Relaxed point defects in Ba2Fe6O11 (Pnnm)

Each is one defect in a periodic cell, named by the atoms that it adds and removes. Nearby atoms may have rearranged, and its site needn't be the most stable one. Unless it was free, the lattice is the bulk crystal's, which may come from another functional.

One interstitial Mg atom (Ba16Fe48MgO88, net moment 1.9 μB), relaxed in r2SCAN with the lattice free:
153
Lattice="5.1979 -0.01 8.8607 5.1974 -0.0178 -8.8604 15.531 22.9917 0.0105" pbc="T T T"
Fe 5.214 -0.016 -8.828
O 7.836 3.55 -7.463
Fe 12.943 11.463 -7.375
O 18.321 19.376 -7.201
Fe 8.355 4.813 -6.257
Fe 17.567 17.992 -6.277
O 10.259 7.957 -6.036
Fe 10.388 9.792 -5.984
Fe 15.495 13.183 -5.987
O 15.57 15.016 -6.01
Fe 5.214 -0.003 -5.886
O 12.171 10.317 -5.854
O 13.724 12.614 -5.86
O 19.082 21.839 -5.855
O 6.949 1.274 -5.749
O 4.247 1.029 -4.47
Fe 12.945 11.478 -4.455
Fe 18.108 22.887 -4.486
Ba 5.252 3.282 -4.41
O 7.993 4.151 -4.418
Ba 13.107 7.953 -4.432
O 14.632 10.2 -4.434
O 11.269 12.729 -4.433
Ba 12.795 15.025 -4.429
O 17.795 18.195 -4.437
Ba 20.135 19.732 -4.418
O 21.527 21.937 -4.449
Fe 8.141 2.228 -4.344
O 6.896 1.215 -3.105
O 12.188 10.295 -2.96
O 13.704 12.63 -2.959
O 19.107 21.864 -3.027
Fe 5.219 -0.012 -2.922
O 10.191 7.984 -2.753
Fe 10.38 9.822 -2.842
Fe 15.5 13.155 -2.841
O 15.61 14.995 -2.803
Fe 8.347 4.797 -2.61
Fe 17.561 18.021 -2.598
O 10.179 4.961 -2.433
O 15.724 18.032 -2.301
O 20.914 17.986 -2.349
O 4.933 4.913 -2.237
O 7.544 6.43 -2.241
O 12.746 6.612 -2.071
O 13.123 16.426 -2.123
O 18.314 16.391 -2.093
Fe 5.733 6.543 -1.826
Fe 10.901 6.572 -1.834
Fe 14.956 16.404 -1.824
Fe 20.155 16.372 -1.829
O 18.248 19.445 -1.675
Fe 2.659 1.659 -1.624
Fe 7.872 1.685 -1.571
Fe 18.118 21.288 -1.582
O 9.647 1.095 -1.474
O 4.462 1.232 -1.538
Fe 12.943 11.47 -1.504
Fe 23.325 21.25 -1.544
O 21.563 21.861 -1.52
O 7.846 3.545 -1.37
O 14.584 10.341 -1.386
O 9.388 10.4 -1.395
O 11.3 12.586 -1.397
O 16.493 12.58 -1.391
O 16.324 21.8 -1.429
Ba 10.559 3.49 -0.1
Ba 8.331 8.278 -0.083
Ba 20.612 19.444 -0.05
O 6.9 1.241 0.019
O 1.693 1.27 -0.029
O 5.48 6.802 0
O 10.679 6.762 0.008
Ba 13.523 8.266 0.02
O 12.053 10.443 0.018
O 17.253 10.424 0.007
O 8.63 12.524 0.017
O 13.831 12.504 0.003
Ba 12.375 14.714 -0.039
Ba 17.567 14.703 0.001
O 20.414 16.12 -0.003
O 15.221 16.167 0.003
Ba 15.435 19.427 0.014
O 19.089 21.716 -0.016
O 24.317 21.68 0.029
Ba 5.352 3.475 0.068
Fe 10.345 11.493 0.054
Fe 15.543 11.47 0.05
Fe 20.773 22.97 0.067
O 4.41 1.186 1.436
O 9.653 1.167 1.436
O 9.415 10.353 1.416
O 14.612 10.364 1.43
O 11.268 12.608 1.426
O 16.469 12.572 1.429
O 21.569 21.668 1.396
Fe 2.641 1.709 1.526
Fe 12.942 11.492 1.486
O 18.108 19.416 1.518
Fe 18.113 21.26 1.528
O 16.373 21.922 1.471
Fe 7.858 1.657 1.578
Fe 23.346 21.193 1.56
Fe 10.945 6.527 1.835
Fe 5.725 6.583 1.834
Fe 14.949 16.388 1.832
Fe 20.146 16.396 1.818
O 7.607 3.48 1.856
O 7.574 6.618 2.046
O 13.108 16.368 2.098
O 18.311 16.42 2.11
O 12.759 6.439 2.241
O 10.157 4.89 2.251
O 20.93 18.026 2.266
O 4.988 4.971 2.419
O 15.708 17.998 2.357
Fe 8.331 5.011 2.551
Fe 17.545 18.049 2.607
O 10.32 7.935 2.834
O 15.621 14.998 2.826
Fe 20.747 22.872 2.778
Fe 10.39 9.776 2.865
Fe 15.503 13.17 2.876
O 6.873 0.991 2.973
O 12.165 10.334 3.003
O 13.719 12.636 3
O 19.139 21.775 2.959
Ba 6.101 3.148 4.412
O 8.165 4.914 4.427
Ba 13.071 8.009 4.445
O 14.624 10.235 4.429
Fe 12.932 11.502 4.406
O 11.261 12.746 4.427
Ba 12.784 15.031 4.446
O 17.849 18.31 4.43
Ba 20.24 19.698 4.405
O 21.605 21.907 4.448
Mg 18.138 22.675 4.414
O 4.325 1.054 4.463
O 6.861 1.027 5.815
O 12.184 10.312 5.903
O 13.697 12.654 5.899
O 19.134 21.754 5.862
Fe 20.745 22.885 5.941
Fe 10.385 9.799 6.023
Fe 15.504 13.151 6.013
O 15.621 14.989 6.049
O 10.297 7.949 6.056
Fe 8.306 5.015 6.306
Fe 17.558 18.055 6.257
O 7.582 3.488 7.004
O 18.135 19.417 7.341
Fe 12.941 11.501 7.357
